Relaxed surfaces of Si21P3Zn3Hg (P-31m)

Miller indices refer to the conventional cell with roughly a = 6.7 Å, c = 30.2 Å. A slab's termination, or an adsorbate's site, needn't be the most stable one. Unless it was free, the lattice is the bulk crystal's, which may come from another functional.

A (21-32) slab (10 Hg, 30 P, 210 Si and 30 Zn atoms), relaxed in r2SCAN+rVV10 with the first 124 atoms held:
280
Lattice="17.7967 0 0 5.0848 30.475 0 0 0 27.2783" pbc="T T F"
Si 12.712 4.321 11.317
Si 10.593 9.848 11.252
Si 16.102 24.548 11.33
Si 0.847 3.559 11.428
Zn 6.356 18.799 11.427
P 18.22 19.092 11.384
P 8.475 12.974 11.537
Zn 2.542 13.266 11.494
Si 8.051 28.507 11.493
Si 10.593 7.518 11.591
Si 13.983 27.745 11.604
Si 16.526 6.756 11.703
Si 16.102 22.218 11.669
Si 0.847 1.229 11.768
Hg 6.356 16.086 11.824
Si 4.238 21.446 11.781
Si 6.78 0.468 11.879
Si 8.474 10.726 11.864
Si 13.983 25.415 11.945
Si 16.526 4.426 12.043
Si 14.407 9.954 11.977
Zn 10.17 18.977 12.143
P 4.237 19.198 12.112
Si 19.915 24.654 12.056
Si 4.661 3.665 12.154
Zn 6.356 13.372 12.22
Si 11.865 28.613 12.219
Si 14.407 7.624 12.318
P 12.287 13.08 12.263
Si 17.797 27.851 12.331
Si 2.542 6.863 12.429
Si 19.916 22.324 12.396
Si 4.661 1.335 12.494
Si 8.05 21.552 12.509
Si 10.593 0.574 12.605
Si 12.289 10.832 12.59
Si 18.22 10.06 12.703
Si 17.797 25.521 12.671
Si 2.542 4.533 12.769
P 8.052 19.304 12.837
Si 5.932 24.76 12.782
Si 8.475 3.771 12.88
Zn 13.983 19.011 12.88
Si 15.678 28.719 12.946
Si 18.221 7.73 13.044
P 16.102 13.186 12.988
Zn 10.17 13.407 12.957
Si 5.932 22.43 13.122
Si 21.61 27.958 13.057
Si 8.475 1.441 13.22
Si 6.356 6.969 13.155
Si 11.865 21.658 13.236
Si 14.407 0.68 13.332
Si 16.102 10.938 13.318
Hg 13.983 16.298 13.276
Si 4.237 10.166 13.43
Si 21.61 25.628 13.397
Si 6.356 4.639 13.495
Si 9.746 24.866 13.508
Si 12.288 3.877 13.606
Zn 17.797 19.117 13.606
P 11.864 19.41 13.563
P 19.916 13.292 13.716
Zn 13.983 13.585 13.672
Si 19.492 28.825 13.672
Si 4.237 7.836 13.77
Si 9.746 22.536 13.848
Si 7.627 28.063 13.783
Si 12.288 1.547 13.947
Si 10.17 7.075 13.881
Si 2.118 11.044 14.043
Hg 17.797 16.404 14.002
Si 15.678 21.764 13.96
Si 0.424 0.786 14.058
Si 7.627 25.733 14.123
Si 10.17 4.745 14.221
Si 8.051 10.272 14.156
Si 13.559 24.972 14.234
Si 16.102 3.983 14.333
Zn 3.814 19.295 14.322
P 15.678 19.516 14.29
P 5.931 13.398 14.442
Zn 17.797 13.691 14.398
Si 5.509 28.931 14.398
Si 8.051 7.942 14.496
Si 11.441 28.169 14.509
Si 13.983 7.181 14.607
Si 13.56 22.643 14.575
Si 16.102 1.653 14.673
Si 19.491 21.87 14.688
Si 4.237 0.892 14.784
Si 5.933 11.15 14.769
Si 11.441 25.839 14.85
Si 13.983 4.851 14.948
Si 11.864 10.378 14.882
P 19.493 19.622 15.015
Si 17.373 25.078 14.961
Si 2.119 4.089 15.059
Zn 3.814 13.725 15.135
Zn 7.627 19.33 15.058
Si 9.322 29.037 15.124
Si 11.865 8.048 15.222
P 9.746 13.504 15.166
Si 15.254 28.276 15.235
Si 17.797 7.287 15.334
Si 17.372 22.749 15.301
Si 2.119 1.759 15.399
Si 5.509 21.976 15.414
Si 8.051 0.998 15.51
Si 9.746 11.256 15.497
Hg 7.627 16.616 15.455
Si 15.678 10.484 15.609
Si 15.254 25.946 15.576
Si 17.797 4.957 15.674
P 5.508 19.728 15.741
Si 21.187 25.184 15.687
Si 5.932 4.196 15.785
Zn 11.441 19.436 15.785
Si 15.678 8.154 15.949
P 13.56 13.61 15.894
Zn 7.627 13.903 15.851
Si 13.136 29.143 15.851
Si 21.187 22.854 16.027
Si 19.068 28.382 15.962
P 16.434 18.813 7.42
Zn 18.601 18.48 7.521
Si 20.81 21.051 7.808
Si 16.721 20.954 7.962
Si 14.59 21.812 8.003
Zn 4.94 18.265 8.285
P 20.617 18.754 8.364
Si 12.632 24.965 8.358
Si 16.71 27.522 8.4
Si 14.74 24.065 8.522
Si 10.514 28.036 8.58
Si 3.318 0.778 8.839
Si 18.756 21.797 8.768
Si 12.673 27.239 8.776
P 15.119 12.466 8.958
Si 6.783 21.021 9.001
Si 18.594 24.092 8.958
Si 10.494 30.293 9.018
P 6.903 18.757 9.121
Si 16.615 25.276 9.055
Si 1.319 3.969 9.155
Si 5.266 6.638 9.241
Si 20.375 27.535 9.154
Si 3.433 3.037 9.303
Si 14.673 28.224 9.331
Si 16.91 6.991 9.36
Zn 8.759 17.416 9.405
Si 4.595 21.803 9.441
Si 9.406 0.034 9.539
Si 7.31 0.99 9.588
Si 1.294 6.233 9.585
Si 4.608 24.111 9.633
Si 8.582 24.426 9.624
Si 11.22 3.529 9.667
Si 17.128 9.25 9.712
Si 7.213 3.268 9.845
P 18.793 12.845 9.807
Zn 16.635 18.706 9.77
P 10.478 18.904 9.768
Si 20.396 25.268 9.783
Si 5.194 4.389 9.908
Si 15.203 10.494 9.878
Zn 12.596 18.291 9.895
Si 10.492 21.124 9.87
Hg 8.816 14.961 10.012
Si 18.275 28.227 10.02
Si 13.102 0.058 10.214
Si 3.227 7.358 10.169
Si 8.437 22.144 10.199
Si 11.136 1.284 10.348
Zn 13.441 12.928 10.343
Si 14.422 21.225 10.301
Si 3.049 9.65 10.407
Si 6.871 9.858 10.396
Si 18.782 10.726 10.406
Hg 12.24 15.666 10.387
Si 6.502 25.14 10.453
Si 9.157 4.213 10.592
P 4.713 13.02 10.636
Si 12.257 24.44 10.63
Si 6.237 27.433 10.572
Si 16.911 0.182 10.686
Si 14.833 3.535 10.743
Zn 20.346 18.651 10.662
P 14.543 18.97 10.658
Si 21.914 28.353 10.704
Si 8.732 6.469 10.794
Zn 16.718 12.98 10.759
Si 6.692 7.567 10.866
Si 10.166 27.601 10.894
Si 14.889 1.238 11.024
Si 12.309 22.1 10.957
Si 4.873 10.867 11.127
Si 18.211 21.342 11.068
Si 2.959 0.366 11.153
Si 12.687 6.611 11.16
Si 10.111 25.261 11.216
Hg 2.986 16.007 11.403
Hg 10.997 16.695 15.876
Si 5.939 1.861 16.125
Si 3.872 7.441 16.062
Si 19.093 26.091 16.118
Si 13.569 11.36 16.211
Si 9.111 21.835 16.151
Si 11.806 0.989 16.255
Si 19.471 10.602 16.321
Si 3.817 5.101 16.385
Si 7.291 25.135 16.412
Zn 15.061 19.722 16.52
Si 5.251 26.233 16.484
Si 16.947 29.167 16.535
Si 9.784 2.045 16.593
Si 9.865 4.349 16.574
Si 1.726 8.262 16.649
P 17.237 13.732 16.62
Zn 11.434 14.051 16.616
P 9.27 19.682 16.642
Si 7.746 5.269 16.706
Si 4.827 28.489 16.686
Si 7.481 7.562 16.825
Si 15.559 0.943 16.93
Hg 19.54 17.036 16.891
Zn 18.339 19.775 16.935
Si 12.998 21.976 16.873
Si 7.112 22.845 16.883
Si 10.934 23.052 16.872
Si 17.358 11.477 16.977
Si 13.593 2.169 17.064
Si 5.547 10.558 17.079
Si 10.756 25.344 17.109
Si 13.505 4.475 17.259
Hg 5.167 17.741 17.266
Si 3.491 11.578 17.408
Zn 19.184 14.411 17.384
Si 16.577 22.208 17.401
Si 8.79 28.313 17.371
Si 6.77 29.434 17.433
Si 11.384 7.434 17.496
P 3.505 13.798 17.511
Zn 15.145 13.996 17.508
P 12.987 19.857 17.471
Si 9.375 8.592 17.646
Si 14.652 23.452 17.567
Si 20.56 29.173 17.611
Si 1.589 1.237 17.69
Si 17.289 2.193 17.74
Si 5.402 8.276 17.654
Si 12.689 26.469 17.693
Si 9.388 10.899 17.838
Si 17.107 4.478 17.948
Zn 5.224 15.286 17.873
Si 14.87 25.711 17.918
Si 8.717 26.064 18.038
Si 10.55 29.665 17.975
Si 11.405 5.167 18.125
Si 12.664 28.733 18.124
Si 15.165 7.426 18.223
P 7.08 13.945 18.158
Si 3.489 2.409 18.26
Si 13.186 8.61 18.32
Si 7.2 11.681 18.277
P 16.661 20.236 18.321
Si 5.581 1.449 18.439
Si 1.31 5.463 18.503
Si 13.024 10.905 18.51
Si 3.469 4.666 18.698
Si 17.04 8.637 18.756
Si 15.07 5.18 18.878
Si 1.351 7.737 18.92
P 11.163 13.948 18.915
Zn 9.043 14.437 18.993
Si 17.189 10.89 19.275
Si 15.059 11.748 19.317
Si 10.97 11.651 19.47
Zn 13.179 14.222 19.757
P 15.346 13.889 19.858

A (21-32) slab (10 Hg, 30 P, 210 Si and 30 Zn atoms), relaxed in r2SCAN+rVV10 with the first 124 atoms held:
280
Lattice="17.7967 0 0 5.0848 30.475 0 0 0 27.2783" pbc="T T F"
Si 12.712 4.321 11.317
Si 10.593 9.848 11.252
Si 16.102 24.548 11.33
Si 0.847 3.559 11.428
Zn 6.356 18.799 11.427
P 18.22 19.092 11.384
P 8.475 12.974 11.537
Zn 2.542 13.266 11.494
Si 8.051 28.507 11.493
Si 10.593 7.518 11.591
Si 13.983 27.745 11.604
Si 16.526 6.756 11.703
Si 16.102 22.218 11.669
Si 0.847 1.229 11.768
Hg 6.356 16.086 11.824
Si 4.238 21.446 11.781
Si 6.78 0.468 11.879
Si 8.474 10.726 11.864
Si 13.983 25.415 11.945
Si 16.526 4.426 12.043
Si 14.407 9.954 11.977
Zn 10.17 18.977 12.143
P 4.237 19.198 12.112
Si 19.915 24.654 12.056
Si 4.661 3.665 12.154
Zn 6.356 13.372 12.22
Si 11.865 28.613 12.219
Si 14.407 7.624 12.318
P 12.287 13.08 12.263
Si 17.797 27.851 12.331
Si 2.542 6.863 12.429
Si 19.916 22.324 12.396
Si 4.661 1.335 12.494
Si 8.05 21.552 12.509
Si 10.593 0.574 12.605
Si 12.289 10.832 12.59
Si 18.22 10.06 12.703
Si 17.797 25.521 12.671
Si 2.542 4.533 12.769
P 8.052 19.304 12.837
Si 5.932 24.76 12.782
Si 8.475 3.771 12.88
Zn 13.983 19.011 12.88
Si 15.678 28.719 12.946
Si 18.221 7.73 13.044
P 16.102 13.186 12.988
Zn 10.17 13.407 12.957
Si 5.932 22.43 13.122
Si 21.61 27.958 13.057
Si 8.475 1.441 13.22
Si 6.356 6.969 13.155
Si 11.865 21.658 13.236
Si 14.407 0.68 13.332
Si 16.102 10.938 13.318
Hg 13.983 16.298 13.276
Si 4.237 10.166 13.43
Si 21.61 25.628 13.397
Si 6.356 4.639 13.495
Si 9.746 24.866 13.508
Si 12.288 3.877 13.606
Zn 17.797 19.117 13.606
P 11.864 19.41 13.563
P 19.916 13.292 13.716
Zn 13.983 13.585 13.672
Si 19.492 28.825 13.672
Si 4.237 7.836 13.77
Si 9.746 22.536 13.848
Si 7.627 28.063 13.783
Si 12.288 1.547 13.947
Si 10.17 7.075 13.881
Si 2.118 11.044 14.043
Hg 17.797 16.404 14.002
Si 15.678 21.764 13.96
Si 0.424 0.786 14.058
Si 7.627 25.733 14.123
Si 10.17 4.745 14.221
Si 8.051 10.272 14.156
Si 13.559 24.972 14.234
Si 16.102 3.983 14.333
Zn 3.814 19.295 14.322
P 15.678 19.516 14.29
P 5.931 13.398 14.442
Zn 17.797 13.691 14.398
Si 5.509 28.931 14.398
Si 8.051 7.942 14.496
Si 11.441 28.169 14.509
Si 13.983 7.181 14.607
Si 13.56 22.643 14.575
Si 16.102 1.653 14.673
Si 19.491 21.87 14.688
Si 4.237 0.892 14.784
Si 5.933 11.15 14.769
Si 11.441 25.839 14.85
Si 13.983 4.851 14.948
Si 11.864 10.378 14.882
P 19.493 19.622 15.015
Si 17.373 25.078 14.961
Si 2.119 4.089 15.059
Zn 3.814 13.725 15.135
Zn 7.627 19.33 15.058
Si 9.322 29.037 15.124
Si 11.865 8.048 15.222
P 9.746 13.504 15.166
Si 15.254 28.276 15.235
Si 17.797 7.287 15.334
Si 17.372 22.749 15.301
Si 2.119 1.759 15.399
Si 5.509 21.976 15.414
Si 8.051 0.998 15.51
Si 9.746 11.256 15.497
Hg 7.627 16.616 15.455
Si 15.678 10.484 15.609
Si 15.254 25.946 15.576
Si 17.797 4.957 15.674
P 5.508 19.728 15.741
Si 21.187 25.184 15.687
Si 5.932 4.196 15.785
Zn 11.441 19.436 15.785
Si 15.678 8.154 15.949
P 13.56 13.61 15.894
Zn 7.627 13.903 15.851
Si 13.136 29.143 15.851
Si 21.187 22.854 16.027
Si 19.068 28.382 15.962
P 16.435 18.808 7.421
Zn 18.601 18.474 7.521
Si 20.807 21.044 7.817
Si 16.724 20.95 7.957
Si 14.594 21.809 8.001
Zn 4.941 18.274 8.282
P 20.616 18.75 8.368
Si 12.643 24.962 8.371
Si 16.717 27.513 8.382
Si 14.75 24.06 8.525
Si 10.526 28.036 8.594
Si 18.754 21.798 8.771
Si 12.682 27.235 8.785
Si 3.335 0.773 8.852
Si 18.604 24.097 8.941
P 15.113 12.465 8.953
Si 10.514 30.294 9.025
P 6.91 18.757 9.113
Si 6.78 21.012 9.057
Si 16.623 25.271 9.057
Si 1.32 3.964 9.153
Si 5.265 6.624 9.231
Si 3.438 3.033 9.302
Si 20.398 27.542 9.291
Si 14.686 28.215 9.33
Si 16.909 6.987 9.356
Zn 8.766 17.414 9.412
Si 4.594 21.806 9.44
Si 9.428 0.027 9.527
Si 7.332 0.989 9.591
Si 1.293 6.226 9.583
Si 4.624 24.113 9.625
Si 8.588 24.43 9.611
Si 11.229 3.518 9.666
Si 17.12 9.245 9.715
Si 7.233 3.27 9.817
P 18.788 12.838 9.813
Zn 16.635 18.704 9.771
P 10.483 18.902 9.769
Si 10.503 21.125 9.849
Si 20.41 25.255 9.784
Si 5.204 4.378 9.909
Si 15.194 10.49 9.873
Zn 12.599 18.285 9.889
Hg 8.811 14.958 10.009
Si 18.26 28.224 10.017
Si 3.229 7.348 10.163
Si 8.453 22.152 10.207
Si 13.123 0.046 10.263
Si 17.1 0.294 10.278
Zn 13.437 12.925 10.341
Si 14.425 21.224 10.299
Si 11.154 1.278 10.36
Si 3.042 9.639 10.389
Si 6.853 9.839 10.438
Si 18.779 10.719 10.409
Hg 12.255 15.663 10.388
Si 6.512 25.14 10.461
Si 9.164 4.215 10.585
P 4.714 13.022 10.634
Si 12.256 24.435 10.638
Si 6.22 27.429 10.612
Zn 20.345 18.647 10.667
P 14.543 18.968 10.658
Si 21.963 28.488 10.742
Si 8.741 6.469 10.781
Zn 16.709 12.974 10.755
Si 6.687 7.541 10.863
Si 10.166 27.596 10.903
Si 15.031 1.079 11.016
Si 14.778 3.361 11.045
Si 12.311 22.095 10.957
Si 12.707 6.626 11.098
Si 4.854 10.867 11.124
Si 18.212 21.342 11.068
Si 2.958 0.373 11.165
Si 10.111 25.257 11.217
Hg 2.982 16.006 11.42
Hg 11.002 16.696 15.858
Si 5.94 1.854 16.113
Si 3.873 7.445 16.062
Si 13.568 11.361 16.211
Si 9.129 21.835 16.154
Si 19.073 26.076 16.181
Si 17.002 29.341 16.233
Si 11.664 1.148 16.262
Si 19.468 10.607 16.322
Si 3.817 5.106 16.375
Si 7.296 25.161 16.415
Si 9.817 4.215 16.536
Zn 15.07 19.728 16.523
Si 5.243 26.233 16.498
Si 1.727 8.267 16.641
P 17.237 13.734 16.62
Zn 11.435 14.055 16.611
P 9.269 19.68 16.645
Si 7.763 5.273 16.667
Si 4.819 28.487 16.693
Si 7.471 7.562 16.817
Si 7.13 22.863 16.841
Si 15.541 0.949 16.918
Hg 19.525 17.039 16.89
Zn 18.343 19.777 16.937
Si 13.001 21.983 16.869
Si 10.941 23.063 16.89
Si 9.595 1.933 17
Si 13.572 2.181 17.016
Si 17.355 11.478 16.979
Si 5.53 10.55 17.071
Si 10.754 25.354 17.115
Si 13.519 4.478 17.261
Hg 5.172 17.744 17.269
Si 3.48 11.577 17.429
Zn 19.18 14.417 17.389
Si 16.585 22.212 17.405
Si 8.779 28.324 17.369
Si 11.37 7.447 17.494
P 3.501 13.8 17.509
Zn 15.145 13.998 17.507
P 12.992 19.864 17.466
Si 6.75 29.432 17.461
Si 14.66 23.457 17.563
Si 20.551 29.184 17.612
Si 1.566 1.238 17.687
Si 5.396 8.272 17.667
Si 9.36 8.589 17.653
Si 12.69 26.476 17.695
Si 17.267 2.2 17.751
Si 9.389 10.896 17.839
Si 17.093 4.487 17.948
Zn 5.217 15.288 17.866
Si 14.871 25.715 17.923
Si 11.382 5.16 17.988
Si 8.718 26.078 18.048
Si 10.545 29.669 17.976
Si 12.663 28.739 18.125
Si 15.157 7.431 18.222
Si 7.203 11.69 18.221
P 7.074 13.945 18.165
Si 3.469 2.408 18.254
Si 13.175 8.605 18.338
P 16.667 20.237 18.325
Si 5.563 1.454 18.426
Si 1.301 5.467 18.493
Si 13.025 10.904 18.507
Si 3.457 4.666 18.685
Si 17.03 8.642 18.753
Si 15.063 5.189 18.896
Si 1.34 7.74 18.908
P 11.164 13.952 18.911
Zn 9.042 14.428 18.996
Si 17.186 10.893 19.278
Si 15.056 11.752 19.321
Si 10.973 11.658 19.461
Zn 13.179 14.228 19.757
P 15.345 13.894 19.858

A (21-33) slab (10 Hg, 30 P, 210 Si and 30 Zn atoms), relaxed in r2SCAN+rVV10 with the first 109 atoms held:
280
Lattice="17.7967 0 0 -1.2712 30.8701 0 0 0 25.3661" pbc="T T F"
Zn 5.085 18.42 10.639
Si 14.831 21.777 10.656
Si 12.712 24.985 10.704
Si 9.746 0.533 10.801
Si 7.627 3.742 10.849
Si 2.965 21.015 10.823
Si 10.593 28.194 10.752
Si 5.509 6.951 10.897
Si 3.389 10.17 10.943
Si 0.848 24.233 10.868
Si 16.526 27.443 10.917
Si 13.559 2.99 11.014
Si 14.407 30.651 10.965
Si 11.441 6.199 11.062
Si 9.323 9.407 11.11
Zn 1.271 12.835 11.111
P 7.202 12.546 11.175
P 2.967 18.795 11.308
Zn 8.898 18.506 11.372
Si 0.847 21.934 11.372
Si 16.526 25.142 11.421
Si 13.559 0.69 11.518
Si 6.781 21.172 11.54
Si 14.407 28.351 11.469
Si 11.441 3.899 11.566
Si 9.322 7.108 11.614
Si 4.661 24.39 11.585
Si 2.542 27.599 11.634
Si 17.373 3.147 11.731
Si 7.204 10.327 11.66
Si 0.424 30.808 11.682
Si 15.254 6.356 11.779
Si 13.135 9.564 11.827
Zn 5.085 12.921 11.844
P 11.017 12.703 11.89
Hg 8.898 15.828 11.958
P 6.779 18.952 12.025
Zn 12.712 18.663 12.088
Si 4.661 22.091 12.088
Si 2.542 25.299 12.138
Si 17.373 0.847 12.235
Si 0.424 28.508 12.186
Si 15.254 4.056 12.283
Si 13.136 7.265 12.331
Si 10.594 21.328 12.255
Si 8.475 24.547 12.302
Si 5.509 0.095 12.399
Si 3.39 3.304 12.448
Si 11.017 10.484 12.379
Si 6.356 27.756 12.351
Si 1.271 6.513 12.496
Si 16.949 9.722 12.545
Zn 8.898 13.149 12.545
P 14.831 12.86 12.609
Hg 12.712 15.985 12.675
P 10.593 19.11 12.743
Zn 16.526 18.891 12.79
Si 8.475 22.248 12.806
Si 6.356 25.456 12.855
Si 4.237 28.665 12.903
Si 3.39 1.004 12.951
Si 1.271 4.213 13
Si 16.949 7.422 13.048
Si 14.406 21.486 12.973
Si 12.288 24.704 13.019
Si 9.322 0.252 13.116
Si 14.83 10.641 13.094
Si 10.17 27.914 13.068
Si 7.203 3.461 13.164
Si 5.085 6.67 13.213
Si 2.967 9.878 13.261
P 0.846 13.017 13.326
Zn 12.712 13.306 13.262
Zn 2.542 18.977 13.522
P 14.408 19.266 13.459
Si 12.288 22.405 13.523
Si 10.17 25.614 13.571
Si 8.051 28.822 13.62
Si 7.203 1.161 13.668
Si 5.085 4.37 13.717
Si 0.425 21.643 13.691
Si 16.102 24.862 13.736
Si 13.136 0.409 13.833
Si 2.966 7.579 13.765
Si 0.849 10.798 13.811
Si 13.983 28.071 13.785
Si 11.017 3.618 13.881
Si 8.898 6.827 13.93
Si 6.779 10.035 13.978
P 4.661 13.174 14.041
Zn 16.526 13.392 13.994
Hg 2.542 16.299 14.109
Zn 6.356 19.135 14.239
P 0.423 19.423 14.175
Si 16.102 22.562 14.239
Si 13.983 25.77 14.288
Si 11.865 28.979 14.337
Si 11.017 1.318 14.385
Si 8.898 4.527 14.434
Si 4.238 21.799 14.406
Si 16.949 0.566 14.55
Si 6.78 7.736 14.482
Si 4.661 10.955 14.529
Si 2.119 25.019 14.453
Si 0 28.228 14.501
Si 14.831 3.775 14.598
Si 12.712 6.984 14.647
Si 10.593 10.193 14.696
Zn 2.542 13.62 14.696
P 6.121 11.427 7.177
Si 8.288 8.589 7.311
P 1.287 18.129 7.431
Zn 3.43 17.586 7.738
Si 1.525 20.294 7.782
Si 5.604 20.31 7.839
Si -0.598 21.21 7.753
Si -0.607 30.181 7.823
Si 14.299 5.805 7.873
Si 15.292 24.477 7.939
Si 13.165 27.609 7.917
Si 10.19 3.053 7.98
P 9.849 12.03 8.041
Si 1.424 26.963 8.049
Si 11.106 30.836 7.973
Si -0.433 23.496 8.104
Si 12.359 2.251 8.243
Si 15.31 26.778 8.157
Si 13.203 29.904 8.196
Si 10.42 5.315 8.28
Si 6.406 9.565 8.291
Zn 7.501 16.932 8.326
Si 3.469 23.575 8.324
Hg 8.421 14.542 8.374
Hg 3.444 14.921 8.441
P 5.52 18.053 8.38
Si 5.18 27.039 8.394
Si 8.589 6.681 8.548
Zn 4.473 12.044 8.532
Si 3.531 21.253 8.505
Si 1.459 24.695 8.56
Si -0.596 27.969 8.621
Si 16.43 0.135 8.664
Si 16.143 2.425 8.704
Si 14.157 3.605 8.721
Si 11.847 8.845 8.698
Si 9.299 20.592 8.652
Si 12.259 6.569 8.784
Si 9.721 9.871 8.767
P 13.64 12.189 8.776
Zn 7.663 12.022 8.95
P 9.159 18.347 9.036
Zn 11.301 17.971 9.081
Si 7.177 21.4 9.209
Si 7.143 23.705 9.21
Si 6.055 2.85 9.349
Si 11.162 23.926 9.271
Si 5.139 24.845 9.268
Si 3.155 27.84 9.313
Si 2.146 0.243 9.376
Si 2.269 2.563 9.402
Si 3.94 6.022 9.436
Si 2.979 30.143 9.401
Si 0.193 3.577 9.455
Si 15.719 6.719 9.517
Si 15.701 9.04 9.48
Si 1.801 9.28 9.463
Si 13.628 10.107 9.475
P -0.314 12.407 9.5
Si 0.092 5.889 9.558
Zn 11.511 12.449 9.627
Hg 16.177 14.985 9.582
Si 13.111 20.656 9.605
Zn 15.388 17.427 9.669
Zn 1.332 18.219 9.794
P 13.321 18.425 9.779
Si 11.009 21.637 9.894
Si 8.793 27.04 9.908
Si 9.064 24.741 9.953
Si 6.655 27.931 9.981
Si 6.666 30.25 9.985
Si 5.987 0.612 10.078
Si -0.855 20.862 10.084
Si 4.046 3.786 10.155
Si 1.951 7.044 10.19
Si -0.26 10.249 10.203
Si 14.807 24.076 10.188
Si 12.711 27.279 10.209
Si 10.584 30.494 10.249
Si 9.742 2.856 10.306
Si 5.509 9.237 10.431
Zn 15.268 12.534 10.353
Si 7.573 6.016 10.465
P 3.404 12.402 10.454
P -0.766 18.653 10.593
Hg 1.379 15.661 10.917
Hg 6.164 16.36 14.481
P 8.326 13.316 14.756
P 4.22 19.573 14.907
Si 2.118 22.732 14.924
Si 0.059 25.955 14.878
Zn 10.046 19.342 15.006
Si 15.672 29.122 15.029
Si 14.844 1.469 15.074
Si 12.711 4.692 15.137
Si 5.635 24.968 15.118
Si 10.613 7.888 15.177
Si 7.77 21.702 15.177
Si 3.555 28.156 15.201
Si 2.794 0.522 15.266
Si 8.461 11.092 15.272
Si 0.961 3.907 15.356
Si 16.675 4.9 15.373
Si 16.367 7.188 15.389
Si 14.524 10.247 15.462
Si 12.46 11.263 15.645
Zn 10.272 13.747 15.632
Zn 6.248 13.819 15.596
P 12.448 13.497 15.657
Zn 13.785 19.655 15.658
Si 9.625 22.945 15.696
Si 0.814 1.614 15.771
P 7.926 19.592 15.827
Si 11.679 21.846 15.83
Si 9.652 25.26 15.815
Si 7.487 26.08 15.843
Si 6.738 0.85 15.94
Si 4.604 1.767 15.89
Si 5.778 22.753 15.863
Si 7.411 28.378 15.884
Si 1.574 29.153 15.943
Si 5.339 29.402 15.867
Si 4.367 4.066 16.022
Hg 0.156 17.168 16.02
Si 3.661 25.938 15.951
Si 2.56 7.172 16.082
Si 14.278 7.985 16.104
Si 0.505 8.227 16.079
Si 0.287 10.527 16.126
P 16.124 13.589 16.275
Zn 14.236 14.807 16.307
Zn -0.152 19.881 16.471
Si 15.558 22.109 16.525
Hg 14.723 17.299 16.565
P 11.687 19.781 16.558
Si 13.438 23.14 16.568
Si 13.077 25.41 16.562
Si 11.224 28.358 16.618
Si 9.247 29.553 16.601
Si 10.224 0.962 16.682
Si 8.289 3.916 16.728
Si 6.297 5.078 16.709
Si -1.025 25.258 16.74
Si 6.072 7.379 16.785
Si 4.233 10.504 16.844
Zn 0.16 14.722 16.814
Zn 3.152 20.031 16.791
Si 2.383 4.955 16.906
Si 16.031 11.371 16.921
Si 1.153 22.372 17.029
Si 14.942 26.626 17.016
Si 12.189 2.047 17.129
Si 2.153 11.525 17.051
P 2.179 13.748 17.057
Si 13.037 29.685 17.105
Si 10.136 5.185 17.188
Si 8.064 8.406 17.237
Si 14.28 1.103 17.332
P 15.499 19.966 17.313
Si 15.205 28.88 17.349
Si 12.266 4.337 17.433
Si 10.147 7.476 17.439
Si 11.057 26.164 17.476
Si 8.183 1.727 17.576
Si 4.046 8.259 17.553
Si 8.272 10.696 17.603
Si 6.159 11.618 17.582
Zn 4.269 14.014 17.722
P 6.432 13.787 17.963
Si -0.755 23.347 17.963
P 1.475 20.525 18.151
